Relaxed structures: P-4m2 InGaAs2(100) [zincblende (110)] on F-43m CdS(110)

1 cell of InGaAs2(100) on 1 of CdS(110), with [010] along [1-10]; the film is strained by +0.4% and −1.1% in the plane and +0.5% along its normal. The learned potential PET-MAD placed the film on the substrate, for up to three pairs of terminations. DFT then relaxed up to 6 Å on each side of the interface, with the rest of the substrate held and the rest of the film rigid, and the same atoms of each slab alone.

The strained slab of P-4m2 InGaAs2(100) [zincblende (110)] alone (12 As, 6 Ga and 6 In atoms), relaxed in r2SCAN+rVV10:
24
Lattice="4.1451 0 0 0 5.862 0 0 0 38.4" pbc="T T F"
As 4.138 4.429 7.535
In 2.065 3.031 8.16
Ga 4.14 5.523 9.743
As 2.067 1.028 9.792
In 2.066 2.623 11.89
As 4.138 4.219 11.87
As 2.066 1.034 13.953
Ga 4.137 5.542 13.954
In 2.063 2.611 16.028
As 4.137 4.192 16.029
As 2.066 1.034 18.103
Ga 4.137 5.542 18.104
In 2.063 2.611 20.177
As 4.137 4.192 20.179
As 2.066 1.034 22.252
Ga 4.137 5.542 22.254
In 2.063 2.611 24.327
As 4.137 4.192 24.328
As 2.068 1.063 26.438
Ga 4.14 5.56 26.37
As 4.142 4.175 28.418
In 2.071 2.58 28.619
Ga 4.135 0.072 30.093
As 2.064 1.158 30.867

The interface (12 As, 11 Cd, 6 Ga, 6 In and 11 S atoms), relaxed in r2SCAN+rVV10:
46
Lattice="4.1451 0 0 0 5.862 0 0 0 60.48" pbc="T T F"
S 2.08 1.59 7.334
Cd 0.007 0.443 7.983
Cd 2.078 2.965 9.431
S 0.005 4.418 9.6
S 2.076 1.511 11.571
Cd 0.003 0.048 11.666
Cd 2.072 2.931 13.676
S 0 4.396 13.676
Cd 0 0 15.748
S 2.072 1.466 15.748
Cd 2.072 2.931 17.821
S 0 4.396 17.821
Cd 0 0 19.893
S 2.072 1.466 19.893
Cd 2.072 2.931 21.966
S 0 4.396 21.966
Cd 4.133 0.031 24.004
S 2.061 1.485 24.054
S 4.123 4.403 26.042
Cd 2.051 2.954 26.137
S 2.041 1.442 28.215
Cd 4.113 5.782 28.18
As 4.11 4.032 30.09
Ga 2.037 2.713 30.208
As 2.034 1.29 32.218
In 4.107 5.562 32.199
Ga 2.033 2.646 34.289
As 4.105 3.995 34.285
As 2.031 1.298 36.36
In 4.103 5.579 36.358
Ga 2.032 2.648 38.435
As 4.105 4.002 38.433
As 2.031 1.298 40.509
In 4.103 5.579 40.508
Ga 2.032 2.648 42.584
As 4.105 4.002 42.583
As 2.031 1.298 44.659
In 4.103 5.579 44.658
Ga 2.032 2.648 46.734
As 4.105 4.002 46.733
As 2.034 1.328 48.817
In 4.105 5.591 48.791
Ga 2.037 2.639 50.945
As 4.109 3.997 50.889
In 4.101 0.134 52.522
As 2.03 1.536 53.156

The strained slab of P-4m2 InGaAs2(100) [zincblende (110)] alone (12 As, 6 Ga and 6 In atoms), relaxed in r2SCAN+rVV10:
24
Lattice="4.1451 0 0 0 5.862 0 0 0 38.4" pbc="T T F"
As 4.097 4.128 7.532
Ga 2.025 3.051 8.32
In 4.099 5.549 9.778
As 2.026 1.277 9.985
Ga 2.026 2.666 12.035
As 4.098 4.028 11.953
As 2.024 1.298 14.072
In 4.096 5.579 14.07
Ga 2.025 2.649 16.147
As 4.098 4.002 16.145
As 2.024 1.298 18.222
In 4.096 5.579 18.22
Ga 2.025 2.649 20.296
As 4.098 4.002 20.295
As 2.024 1.298 22.371
In 4.096 5.579 22.37
Ga 2.025 2.649 24.446
As 4.098 4.002 24.445
As 2.026 1.328 26.529
In 4.098 5.591 26.503
As 4.102 3.997 28.601
Ga 2.03 2.639 28.658
In 4.094 0.134 30.234
As 2.023 1.536 30.868
